Relaxed surfaces of Pt2SnBi (P-6m2)

Miller indices refer to the conventional cell with roughly a = 4.2 Å, c = 5.5 Å. A slab's termination, or an adsorbate's site, needn't be the most stable one. Unless it was free, the lattice is the bulk crystal's, which may come from another functional.

A (10-10) slab (2 Bi, 4 Pt and 2 Sn atoms), relaxed in RPBE with the first 4 atoms held:
8
Lattice="4.337 0 0 0 5.5928 0 0 0 20.7199" pbc="T T F"
Bi 0 2.796 6.098
Pt 2.168 1.358 7.332
Pt 2.168 4.234 7.332
Sn 0 0 8.484
Bi 2.168 2.796 9.803
Pt 0 1.375 10.946
Pt 0 4.218 10.946
Sn 2.168 0 12.044

A (10-10) slab (2 Bi, 4 Pt and 2 Sn atoms), relaxed in RPBE with the first 4 atoms held:
8
Lattice="4.337 0 0 0 5.5928 0 0 0 20.7199" pbc="T T F"
Sn 2.168 0 6.215
Pt 0 1.38 7.298
Pt 0 4.213 7.298
Bi 2.168 2.796 8.484
Sn 0 0 9.84
Pt 2.168 1.369 10.915
Pt 2.168 4.224 10.915
Bi 0 2.796 12.162

A (10-10) slab with H added as an adsorbate (4 Bi, 1 H, 8 Pt and 4 Sn atoms), relaxed in RPBE with the first 8 atoms held:
17
Lattice="4.337 5.5928 0 -4.337 5.5928 0 0 0 20.7199" pbc="T T F"
Bi 0 2.796 6.098
Bi 0 8.389 6.098
Pt -2.168 4.234 7.332
Pt 2.168 4.234 7.332
Pt -2.168 6.951 7.332
Pt 2.168 6.951 7.332
Sn 0 0 8.484
Sn 0 5.593 8.484
Bi -2.169 2.798 9.78
Bi 2.17 2.798 9.78
Pt 0 1.362 10.925
Pt 0.001 4.234 10.928
Pt 0 6.965 11.132
Pt 0 9.816 11.132
Sn -2.169 5.594 12.085
Sn 2.169 5.596 12.086
H -0.002 8.391 12.169

A (10-10) slab with H added as an adsorbate (4 Bi, 1 H, 8 Pt and 4 Sn atoms), relaxed in RPBE with the first 8 atoms held:
17
Lattice="4.337 5.5928 0 -4.337 5.5928 0 0 0 20.7199" pbc="T T F"
Sn -2.168 5.593 6.215
Sn 2.168 5.593 6.215
Pt 0 1.38 7.298
Pt 0 4.213 7.298
Pt 0 6.973 7.298
Pt 0 9.805 7.298
Bi -2.168 2.796 8.484
Bi 2.168 2.796 8.484
Sn 0.02 5.593 9.805
Sn 4.317 5.593 9.805
Pt 2.168 4.219 10.938
Pt 2.168 6.966 10.938
Pt -2.168 4.204 10.979
Pt -2.168 6.982 10.979
H -2.168 5.593 12.07
Bi 0 2.796 12.224
Bi 0 8.389 12.224

A (10-10) slab with H added as an adsorbate (4 Bi, 1 H, 8 Pt and 4 Sn atoms), relaxed in RPBE with the first 8 atoms held:
17
Lattice="4.337 5.5928 0 -4.337 5.5928 0 0 0 20.7199" pbc="T T F"
Bi 0 2.796 6.098
Bi 0 8.389 6.098
Pt -2.168 4.234 7.332
Pt 2.168 4.234 7.332
Pt -2.168 6.951 7.332
Pt 2.168 6.951 7.332
Sn 0 0 8.484
Sn 0 5.593 8.484
Bi 2.168 2.812 9.804
Bi 2.168 8.374 9.804
Pt 0.003 1.384 10.953
Pt -0.003 4.209 10.953
Pt -0.003 6.976 10.953
Pt 0.003 9.802 10.953
Sn -2.168 5.593 11.993
Sn 2.168 5.593 12.023
H -2.168 5.593 13.752
